Relaxed structures: In0.5Ga0.5As/CdS on InP(110)

Each layer is strained to the substrate's lattice, and an alloy is one quasirandom cell.

A superlattice of the two layers (As32Cd32Ga16In16S32), relaxed in r2SCAN:
128
Lattice="8.3226 0 0 0 11.77 0 0 0 33.0744" pbc="T T T"
As 6.243 4.423 0.994
As 2.078 4.478 0.981
As 2.181 10.4 0.988
Ga 4.168 0.015 1.111
In 8.309 0.022 1.125
In 4.184 5.974 1.11
In 8.298 5.986 1.06
As 6.135 10.34 1.125
As 4.157 1.419 3.144
As 8.218 7.635 3.086
In 2.124 3.069 3.165
In 6.201 3.053 3.208
As 4.263 7.522 3.236
In 2.113 9.04 3.209
Ga 6.204 9.036 3.201
As 0.005 1.541 3.256
Ga 4.191 0.101 5.235
Ga 8.285 0.117 5.246
As 2.189 4.7 5.209
Ga 4.2 6.103 5.244
In 8.287 6.102 5.209
As 6.24 10.454 5.237
As 6.135 4.583 5.342
As 2.076 10.567 5.341
As 8.217 1.636 7.171
In 2.114 3.054 7.242
As 4.163 7.629 7.179
As 4.264 1.525 7.263
Ga 6.204 3.046 7.26
As 0.004 7.735 7.257
Ga 6.214 9.035 7.265
Ga 2.114 9.05 7.266
Ga 4.199 0.092 9.291
In 8.294 0.108 9.311
As 6.24 4.449 9.265
In 4.196 6.081 9.31
In 8.281 6.088 9.291
As 2.188 10.458 9.267
As 2.075 4.568 9.363
As 6.141 10.359 9.355
As 4.164 1.398 11.386
As 8.217 7.638 11.392
As 0.009 1.511 11.526
In 2.126 3.045 11.48
In 6.208 3.033 11.48
As 4.271 7.516 11.514
In 2.118 9.035 11.481
Ga 6.206 9.027 11.453
Ga 4.195 0.103 13.484
Ga 8.288 0.119 13.531
As 2.19 4.718 13.501
Ga 4.208 6.122 13.534
In 8.291 6.12 13.505
As 6.244 10.449 13.495
As 6.148 4.594 13.603
As 2.079 10.555 13.637
As 4.264 1.55 15.455
As 8.215 1.591 15.478
In 2.095 3.008 15.467
Ga 6.22 3.014 15.48
As 4.165 7.58 15.497
Ga 6.237 8.947 15.469
Ga 2.09 8.961 15.514
As 0.002 7.643 15.61
S 6.234 4.267 17.467
Cd 8.301 5.847 17.507
Cd 4.176 5.859 17.465
S 2.09 10.182 17.52
S 6.23 10.152 17.491
Cd 4.176 11.702 17.491
Cd 8.305 11.694 17.479
S 2.081 4.353 17.621
S 4.16 1.317 19.633
S 8.321 1.309 19.626
Cd 2.077 2.773 19.636
Cd 6.243 2.773 19.563
S 4.166 7.201 19.641
Cd 2.078 8.648 19.588
Cd 6.24 8.659 19.588
S 8.314 7.203 19.673
S 6.24 4.244 21.642
S 2.081 10.143 21.649
S 2.08 4.256 21.696
Cd 4.164 5.715 21.698
Cd 8.318 5.712 21.723
S 6.239 10.146 21.655
Cd 4.16 11.61 21.702
Cd 8.321 11.604 21.692
Cd 6.239 2.776 23.722
Cd 2.082 8.669 23.723
Cd 6.239 8.675 23.733
S 4.161 1.307 23.776
S 8.32 1.313 23.754
Cd 2.082 2.772 23.757
S 4.162 7.205 23.754
S 8.32 7.21 23.77
S 2.082 4.263 25.813
S 6.24 4.258 25.79
Cd 4.163 5.728 25.822
Cd 8.32 5.724 25.831
S 2.082 10.145 25.795
S 6.24 10.139 25.814
Cd 8.32 11.602 25.821
Cd 4.163 11.609 25.858
S 4.163 1.309 27.938
S 8.321 1.319 27.882
Cd 2.084 2.773 27.866
Cd 6.239 2.777 27.852
S 4.163 7.195 27.897
S 8.321 7.194 27.903
Cd 2.081 8.655 27.852
Cd 6.241 8.662 27.885
S 2.087 4.234 29.94
S 6.239 4.241 29.927
S 2.085 10.161 29.896
S 6.24 10.158 29.94
Cd 0.001 11.6 29.944
Cd 0.004 5.696 29.963
Cd 4.161 5.701 29.958
Cd 4.162 11.608 30.023
S 8.321 1.335 32.013
Cd 6.227 2.814 32.036
S 4.169 7.259 31.988
S 8.317 7.3 31.963
Cd 2.1 8.775 32.032
Cd 2.104 2.815 32.064
Cd 6.224 8.796 32.097
S 4.175 1.262 32.174
